Relaxed crystal structures

Sb4Si3O12 (I-43d), relaxed in r2SCAN:
{"group": "I-43d", "cell": {"a": 10.323}, "sites": [["Si", "12a", 0.375, 0, 0.25], ["Sb", "16c", 0.0972, 0.0972, 0.0972], ["O", "48e", 0.0651, 0.1377, 0.2849]]}

Si3As4O12 (I-43d), relaxed in r2SCAN:
{"group": "I-43d", "cell": {"a": 10.284}, "sites": [["Si", "12a", 0.375, 0, 0.25], ["As", "16c", 0.1183, 0.1183, 0.1183], ["O", "48e", 0.0805, 0.1466, 0.2863]]}

Pb3Ti4O12 (R-3), relaxed in PBEsol:
{"group": "R-3", "cell": {"a": 5.131, "c": 33.957}, "sites": [["Pb", "3a", 0, 0, 0], ["Pb", "6c", 0, 0, 0.1322], ["Ti", "6c", 0, 0, 0.4004], ["Ti", "6c", 0, 0, 0.2662], ["O", "18f", 0.3505, -0.0001, 0.037], ["O", "18f", 0.6225, 0.0001, 0.0992]]}

Ag3Nb4O12 (R-3), relaxed in r2SCAN:
{"group": "R-3", "cell": {"a": 5.324, "c": 30.288}, "sites": [["Ag", "3a", 0, 0, 0], ["Ag", "6c", 0, 0, 0.1524], ["Nb", "6c", 0, 0, 0.4192], ["Nb", "6c", 0, 0, 0.2632], ["O", "18f", 0.3632, -0.0078, 0.0442], ["O", "18f", 0.6149, 0.0097, 0.1159]]}

Ag3Nb4O12 (P-1), relaxed in r2SCAN:
{"group": "P-1", "cell": {"a": 5.421, "b": 5.295, "c": 10.488, "alpha": 77.53, "beta": 101.73, "gamma": 121.14}, "sites": [["Ag", "1a", 0, 0, 0], ["Ag", "2i", 0.16, 0.8517, 0.4572], ["Nb", "2i", 0.4452, 0.585, 0.2576], ["Nb", "2i", 0.7653, 0.268, 0.209], ["O", "2i", 0.455, 0.9435, 0.1319], ["O", "2i", 0.0792, 0.3138, 0.1302], ["O", "2i", 0.7174, 0.6031, 0.1298], ["O", "2i", 0.7447, 0.8988, 0.349], ["O", "2i", 0.1259, 0.4981, 0.3426], ["O", "2i", 0.5273, 0.2734, 0.3404]]}

Tl4Hf3O12 (P-1), relaxed in PBEsol:
{"group": "P-1", "cell": {"a": 6.33, "b": 6.171, "c": 6.645, "alpha": 99.33, "beta": 99.78, "gamma": 96.99}, "sites": [["Hf", "1a", 0, 0, 0], ["Hf", "2i", 0.6044, 0.296, 0.1238], ["Tl", "2i", 0.1466, 0.5958, 0.3184], ["Tl", "2i", 0.2943, 0.1269, 0.5969], ["O", "2i", 0.3234, 0.0769, 0.9786], ["O", "2i", 0.929, 0.3088, 0.1069], ["O", "2i", 0.0705, 0.9337, 0.3009], ["O", "2i", 0.5801, 0.177, 0.3988], ["O", "2i", 0.4166, 0.5624, 0.1536], ["O", "2i", 0.2008, 0.4403, 0.6062]]}

Pb3Y4O12 (P-1), relaxed in r2SCAN:
{"group": "P-1", "cell": {"a": 6.496, "b": 6.693, "c": 6.399, "alpha": 98.27, "beta": 99.66, "gamma": 100.6}, "sites": [["Pb", "1a", 0, 0, 0], ["Pb", "2i", 0.601, 0.3275, 0.1512], ["Y", "2i", 0.1301, 0.6107, 0.3025], ["Y", "2i", 0.3016, 0.1368, 0.6069], ["O", "2i", 0.3241, 0.1125, 0.9613], ["O", "2i", 0.9198, 0.3112, 0.0774], ["O", "2i", 0.0639, 0.9387, 0.3175], ["O", "2i", 0.5874, 0.1752, 0.422], ["O", "2i", 0.4233, 0.5784, 0.1749], ["O", "2i", 0.1852, 0.4283, 0.5788]]}

Bi4Ti3O12 (P-1), relaxed in PBEsol:
{"group": "P-1", "cell": {"a": 6.196, "b": 6.539, "c": 6.325, "alpha": 97.85, "beta": 102.83, "gamma": 97.66}, "sites": [["Ti", "1a", 0, 0, 0], ["Ti", "2i", 0.5794, 0.3459, 0.1692], ["Bi", "2i", 0.1438, 0.5797, 0.292], ["Bi", "2i", 0.2964, 0.112, 0.6372], ["O", "2i", 0.2808, 0.195, 1.0622], ["O", "2i", 0.8252, 0.2124, 0.1204], ["O", "2i", 0.0759, 0.9232, 0.2984], ["O", "2i", 0.5689, 0.2321, 0.4418], ["O", "2i", 0.4432, 0.6032, 0.1407], ["O", "2i", 0.1959, 0.425, 0.5945]]}

Ge3As4O12 (I-43d), relaxed in r2SCAN:
{"group": "I-43d", "cell": {"a": 10.497}, "sites": [["Ge", "12a", 0.375, 0, 0.25], ["As", "16c", 0.1183, 0.1183, 0.1183], ["O", "48e", 0.0867, 0.1391, 0.2856]]}

Na3Ru4O12 (R-3), relaxed in r2SCAN:
{"group": "R-3", "cell": {"a": 5.215, "c": 30.123}, "sites": [["Na", "3a", 0, 0, 0], ["Na", "6c", 0, 0, 0.1519], ["Ru", "6c", 0, 0, 0.4147], ["Ru", "6c", 0, 0, 0.2542], ["O", "18f", 0.3757, -0.0031, 0.0473], ["O", "18f", 0.6105, 0.0048, 0.1168]]}

Na3Ru4O12 (P1), relaxed in r2SCAN:
{"group": "P1", "cell": {"a": 10.395, "b": 5.216, "c": 6.027, "alpha": 65.38, "beta": 115.09, "gamma": 119.99}, "sites": [["Na", "1a", 0.069, 0.862, 0.413], ["Na", "1a", 0.522, 0.817, 0.42], ["Na", "1a", 0.8968, 0.1138, 0.5588], ["Ru", "1a", 0.1406, 0.6578, -0.0108], ["Ru", "1a", 0.6428, 0.6377, 0.0003], ["Ru", "1a", 0.3068, 0.3293, -0.0219], ["Ru", "1a", 0.8039, 0.3117, -0.0282], ["O", "1a", 0.3109, 0.9292, 0.1799], ["O", "1a", 0.8227, 0.9228, 0.1867], ["O", "1a", 0.0042, 0.5189, 0.19], ["O", "1a", 0.5055, 0.5423, 0.1826], ["O", "1a", 0.1978, 0.3138, 0.1775], ["O", "1a", 0.6993, 0.2866, 0.1878], ["O", "1a", 0.638, 0.0363, 0.785], ["O", "1a", 0.1279, 0.0472, 0.7828], ["O", "1a", 0.9405, 0.4432, 0.7704], ["O", "1a", 0.4438, 0.4366, 0.7906], ["O", "1a", 0.7475, 0.6571, 0.7871], ["O", "1a", 0.2426, 0.668, 0.7839]]}

Na3Ru4O12 (R-3), relaxed in r2SCAN:
{"group": "R-3", "cell": {"a": 12.964, "c": 16.126}, "sites": [["Na", "3b", 0, 0, 0.5], ["Na", "9d", 0.5, 0, 0.5], ["Na", "9e", 0.5, 0, 0], ["Na", "6c", 0, 0, 0.1001], ["Ru", "18f", 0.9412, 0.7218, 0.9709], ["Ru", "18f", 0.726, 0.6155, 0.8623], ["O", "18f", 0.8775, 0.7589, 0.8744], ["O", "18f", 0.1241, 0.2493, 0.6252], ["O", "18f", 0.0797, 0.8758, 0.9563], ["O", "18f", 0.6943, 0.681, 0.767], ["O", "18f", 0.3041, 0.3209, 0.7327], ["O", "18f", 0.9194, 0.13, 0.5408]]}
